Relaxed structures: Au(111) on Y2Si2O7(111) (thortveitite structure)

The metal film is strained to fit the substrate, and the learned potential PET-MAD placed it. DFT then relaxed the substrate's upper half and the film's two nearest planes, with the rest of the film rigid.

The interface (24 Au, 21 O, 6 Si and 6 Y atoms), relaxed in r2SCAN+rVV10:
57
Lattice="5.6481 0 0 -0.8794 7.7443 0 0 0 29.2023" pbc="T T F"
O 1.172 7.568 5.5
O 0.054 3.977 5.797
Y 1.743 5.251 6.072
O 4.451 1.606 6.3
Si 3.179 0.519 6.473
O 3.159 3.855 6.63
Si 4.641 3.266 6.777
O 3.194 6.92 6.782
Y -0.486 7.64 7.173
O 2.208 1.176 7.596
O 0.812 6.021 7.923
O 5.217 3.315 8.317
O 5.523 0.644 9.217
Y 1.426 2.353 9.202
Si 1.464 5.828 9.404
O 2.34 4.454 9.479
O 2.429 7.075 9.834
Si 4.291 0.547 10.284
O 3.396 1.908 10.289
Y 4.321 3.967 10.292
O 0.183 5.724 10.425
O 0.496 2.983 11.242
O 4.916 0.295 11.775
O 3.551 5.03 12.006
Y -0.335 6.401 12.484
O 1.693 6.99 12.78
Si 0.814 3.005 12.851
Si 2.542 5.637 13.109
O 2.023 2.054 13.256
O 1.26 4.597 13.294
Y 3.753 1.009 13.637
O 5.114 2.688 13.678
O 3.651 6.276 14.152
Au 5.084 3.06 16.372
Au 0.694 0.503 16.479
Au 2.249 3.075 16.452
Au 3.818 5.649 16.485
Au 0.991 5.654 16.512
Au 3.494 0.526 16.587
Au 0.821 3.969 18.844
Au 3.659 3.995 18.827
Au 2.074 1.414 18.915
Au 4.912 1.433 18.884
Au -0.428 6.567 18.872
Au 2.405 6.555 18.898
Au 0.652 2.3 21.209
Au 3.476 2.3 21.209
Au 2.241 4.882 21.209
Au 5.066 4.882 21.209
Au 1.007 7.463 21.209
Au 3.831 7.463 21.209
Au 0.534 0.579 23.577
Au 3.358 0.579 23.577
Au 2.123 3.161 23.577
Au 4.947 3.161 23.577
Au 0.889 5.742 23.577
Au 3.713 5.742 23.577

The substrate's slab alone (21 O, 6 Si and 6 Y atoms), relaxed in r2SCAN+rVV10:
33
Lattice="5.6481 0 0 -0.8794 7.7443 0 0 0 29.2023" pbc="T T F"
O 1.172 7.568 5.5
O 0.054 3.977 5.797
Y 1.743 5.251 6.072
O 4.451 1.606 6.3
Si 3.179 0.519 6.473
O 3.159 3.855 6.63
Si 4.641 3.266 6.777
O 3.194 6.92 6.782
Y -0.486 7.64 7.173
O 2.208 1.176 7.596
O 0.812 6.021 7.923
O 5.217 3.315 8.317
O 5.523 0.644 9.217
Y 1.426 2.353 9.202
Si 1.464 5.828 9.404
O 2.34 4.454 9.479
O 2.429 7.075 9.834
Si 4.287 0.548 10.264
O 3.395 1.909 10.292
Y 4.322 3.967 10.313
O 0.17 5.722 10.409
O 0.527 3.004 11.247
O 4.928 0.298 11.739
O 3.532 5.023 12.035
Y -0.366 6.379 12.487
O 1.643 7.018 12.701
Si 0.834 3.018 12.868
Si 2.523 5.699 13.108
O 2.054 2.085 13.293
O 1.253 4.632 13.321
Y 3.793 1.004 13.522
O 5.139 2.638 13.657
O 3.59 6.453 14.11

The substrate's slab alone (21 O, 6 Si and 6 Y atoms), relaxed in r2SCAN+rVV10:
33
Lattice="5.6481 0 0 -0.8794 7.7443 0 0 0 29.2023" pbc="T T F"
O 1.172 7.568 5.5
O 0.054 3.977 5.797
Y 1.743 5.251 6.072
O 4.451 1.606 6.3
Si 3.179 0.519 6.473
O 3.159 3.855 6.63
Si 4.641 3.266 6.777
O 3.194 6.92 6.782
Y -0.486 7.64 7.173
O 2.208 1.176 7.596
O 0.812 6.021 7.923
O 5.217 3.315 8.317
O 5.523 0.644 9.217
Y 1.426 2.353 9.202
Si 1.464 5.828 9.404
O 2.34 4.454 9.479
O 2.429 7.075 9.834
O 3.4 1.915 10.242
Si 4.283 0.553 10.257
Y 4.316 3.966 10.317
O 0.176 5.724 10.413
O 0.511 3.015 11.279
O 4.932 0.306 11.729
O 3.522 5.075 12.021
Y -0.344 6.39 12.479
O 1.648 7.094 12.777
Si 0.993 3.042 12.861
O 2.407 2.346 13.105
Si 2.533 5.754 13.117
O 1.25 4.692 13.314
Y 3.912 1.028 13.566
O -0.162 2.436 13.8
O 3.633 6.458 14.118

The strained film alone (24 Au atoms), relaxed in r2SCAN+rVV10:
24
Lattice="5.6481 0 0 -0.8794 7.7443 0 0 0 29.2023" pbc="T T F"
Au 0.504 0.316 16.222
Au 3.329 0.316 16.222
Au 2.094 2.897 16.222
Au 4.918 2.897 16.222
Au 0.86 5.479 16.222
Au 3.683 5.479 16.222
Au 1.92 1.209 18.61
Au 4.744 1.209 18.61
Au 0.685 3.791 18.61
Au 3.509 3.791 18.61
Au -0.549 6.372 18.61
Au 2.275 6.372 18.61
Au 0.536 2.089 20.944
Au 3.36 2.089 20.944
Au 2.126 4.671 20.944
Au 4.95 4.671 20.944
Au 0.891 7.252 20.944
Au 3.715 7.252 20.944
Au 0.418 0.368 23.311
Au 3.242 0.368 23.311
Au 2.008 2.95 23.311
Au 4.832 2.95 23.311
Au 0.773 5.531 23.311
Au 3.597 5.531 23.311
